Relaxed surfaces of KP2GaSi4Sn (P3m1)

Miller indices refer to the conventional cell with roughly a = 3.9 Å, c = 15.7 Å. A slab's termination, or an adsorbate's site, needn't be the most stable one. Unless it was free, the lattice is the bulk crystal's, which may come from another functional.

A (0001) slab (1 Ga, 1 K, 2 P, 4 Si and 1 Sn atoms), relaxed in r2SCAN+rVV10 with the first 3 atoms held:
9
Lattice="3.8814 0 0 -1.9407 3.3614 0 0 0 28.6946" pbc="T T F"
Si 0 2.241 13.241
Si 0 0 13.995
Si 0 0 16.36
K 0 0 7.845
P 1.941 1.12 9.96
Ga 0 2.241 10.821
Si 1.941 1.12 17.111
Sn 1.941 1.12 19.718
P 0 2.241 20.869

A (11-20) slab (6 Ga, 6 K, 12 P, 24 Si and 6 Sn atoms), relaxed in r2SCAN+rVV10:
54
Lattice="6.7227 0 0 0 15.7487 0 0 0 25.2634" pbc="T T F"
K 0.287 0.329 7.107
Si 4.094 8.91 7.422
Si 2.655 5.689 7.503
P 2.131 12.941 7.595
P 4.61 2.308 7.703
Sn 4.07 11.474 8.04
Si 0.544 6.299 8.189
Si 6.269 8.326 8.181
Ga 2.704 3.378 8.324
K 3.391 15.612 9.432
P 5.493 13.054 9.537
Sn 1.034 11.935 9.575
P 1.163 2.248 9.683
Ga 5.637 3.016 9.666
Si 3.356 6.299 9.695
Si 3.24 8.677 9.658
Si 5.663 5.633 9.758
Si 0.966 9.332 9.778
P 4.522 2.245 11.643
Si 2.277 5.495 11.632
Si 4.365 9.401 11.6
Sn 4.44 12 11.626
P 2.151 13.11 11.617
K 0.004 15.668 11.581
Ga 2.273 3.057 11.681
Si 0.053 6.294 11.735
Si 6.607 8.651 11.74
Si 3.415 6.294 13.528
Si 3.246 8.651 13.524
P 1.161 2.245 13.62
Ga 5.634 3.057 13.583
Si 5.638 5.495 13.631
Sn 1.079 12 13.637
P 5.513 13.11 13.647
Si 1.004 9.401 13.664
K 3.365 15.668 13.682
Si 2.302 5.633 15.505
Si 4.327 9.332 15.486
P 4.525 2.248 15.58
Ga 2.275 3.016 15.598
Si 6.717 6.299 15.569
Si 6.601 8.677 15.605
Sn 4.395 11.935 15.689
P 2.132 13.054 15.727
K 0.029 15.612 15.832
Ga 6.065 3.378 16.94
Si 3.906 6.299 17.074
Si 2.907 8.326 17.083
Sn 0.709 11.474 17.224
P 1.248 2.308 17.56
P 5.493 12.941 17.668
Si 6.016 5.689 17.76
Si 0.733 8.91 17.842
K 3.649 0.329 18.157

A (0001) slab (2 Ga, 2 K, 4 P, 8 Si and 2 Sn atoms), relaxed in r2SCAN+rVV10 with the first 8 atoms held:
18
Lattice="3.8814 0 0 0 6.7227 0 0 0 31.3087" pbc="T T F"
Si 0 2.241 13.241
Si 1.941 5.602 13.241
Si 0 0 13.995
Si 1.941 3.361 13.995
Si 0 0 16.36
Si 1.941 3.361 16.36
Si 1.941 1.12 17.11
Si 0 4.482 17.11
K 0 0.039 7.946
P 1.941 1.133 10.029
P 0 4.472 9.988
Ga 0 2.262 10.789
Ga 1.941 5.582 10.788
Sn 1.941 1.102 19.717
Sn 0 4.501 19.705
P 0 2.245 20.904
P 1.941 5.601 20.94
K 1.941 3.323 23.234

A (10-12) slab (4 Ga, 4 K, 8 P, 16 Si and 4 Sn atoms), relaxed in r2SCAN+rVV10 with the first 18 atoms held:
36
Lattice="3.8814 0 0 0 17.1236 0 0 0 26.2679" pbc="T T F"
Ga 0 1.03 10.871
Si 1.941 4.403 11.093
Si 0 7.707 11.285
P 1.941 16.941 11.572
P 1.941 11.647 11.749
K 0 14.491 11.744
Si 0 3.27 11.828
Si 1.941 6.578 12.022
Sn 0 10.096 12.305
Ga 1.941 16.834 13.963
Si 0 3.083 14.184
Si 1.941 6.388 14.377
P 0 15.621 14.663
P 0 10.327 14.84
K 1.941 13.171 14.836
Si 1.941 1.95 14.919
Si 0 5.259 15.113
Sn 1.941 8.776 15.396
Si 1.941 9.755 7.913
K 1.941 15.994 8.262
P 0 1.534 8.438
Ga 1.941 2.822 8.402
Si 0 8.729 8.613
P 0 13.51 8.703
Si 1.941 5.182 8.854
Si 0 6.493 8.998
Sn 1.941 12.035 9.122
Si 0 16.582 16.809
Si 1.941 0.815 17.037
Si 1.941 3.13 17.246
Si 0 4.486 17.365
P 1.941 8.289 17.888
Ga 0 14.467 17.961
P 1.941 13.28 18.169
K 0 10.817 18.66
Sn 0 6.857 18.888

A (10-11) slab (8 Ga, 8 K, 16 P, 32 Si and 8 Sn atoms), relaxed in r2SCAN+rVV10 with the first 28 atoms held:
72
Lattice="7.7628 0 0 1.9407 16.1034 0 0 0 28.7093" pbc="T T F"
Si 1.941 5.383 12.365
Si 5.822 5.383 12.365
Sn 3.881 11.203 12.461
Sn 7.763 11.203 12.461
Ga 3.881 2.031 12.795
Ga 7.763 2.031 12.795
Si 1.941 7.697 12.858
Si 5.822 7.697 12.858
Si 3.881 4.412 13.303
Si 7.763 4.412 13.303
P 1.941 0.975 13.715
P 5.822 0.975 13.715
K 1.941 14.707 14.355
K 5.822 14.707 14.355
P 3.881 11.917 14.905
P 7.763 11.917 14.905
Si 1.941 7.962 15.206
Si 5.822 7.962 15.206
Si 3.881 4.682 15.652
Si 7.763 4.682 15.652
Sn 1.941 10.502 15.748
Sn 5.822 10.502 15.748
Ga 1.941 1.329 16.082
Ga 5.822 1.329 16.082
Si 3.881 6.995 16.146
Si 7.763 6.995 16.146
Si 1.941 3.711 16.59
Si 5.822 3.711 16.59
K 1.941 16.047 7.281
Si 5.822 9.963 8.243
P 3.876 13.786 8.208
P 7.769 13.786 8.209
Si 1.941 9.952 8.251
Sn 5.822 12.453 8.936
Sn 1.941 12.432 8.956
Si 3.884 9.073 9.12
Si 7.76 9.075 9.122
Si 3.883 6.918 9.847
Si 7.76 6.919 9.846
Ga 1.948 3.233 10.041
Ga 5.815 3.23 10.042
Si 1.939 5.626 10.01
Si 5.823 5.622 10.011
P 3.881 1.964 10.32
P 7.764 1.957 10.285
K 3.923 15.419 10.897
K 7.722 15.419 10.897
P 1.941 12.593 11.61
P 5.822 12.593 11.602
Si 3.882 8.536 11.809
Si 7.762 8.538 11.808
P 7.763 0.446 17.177
P 3.881 0.451 17.177
K 3.843 13.6 18.157
K 7.801 13.6 18.156
P 1.941 10.718 18.264
P 5.822 10.734 18.267
Si 3.882 6.816 18.504
Si 7.762 6.818 18.503
Si 1.939 5.457 18.648
Si 5.824 5.453 18.647
Si 1.934 3.161 18.924
Si 5.829 3.158 18.924
Si 3.881 1.815 19.04
Si 7.763 1.783 19.061
Sn 3.881 9.483 19.508
Sn 7.763 9.484 19.507
Ga 1.941 15.978 20.599
Ga 5.822 16.034 20.573
P 3.899 14.912 21.089
P 7.745 14.913 21.088
K 5.822 12.403 21.719
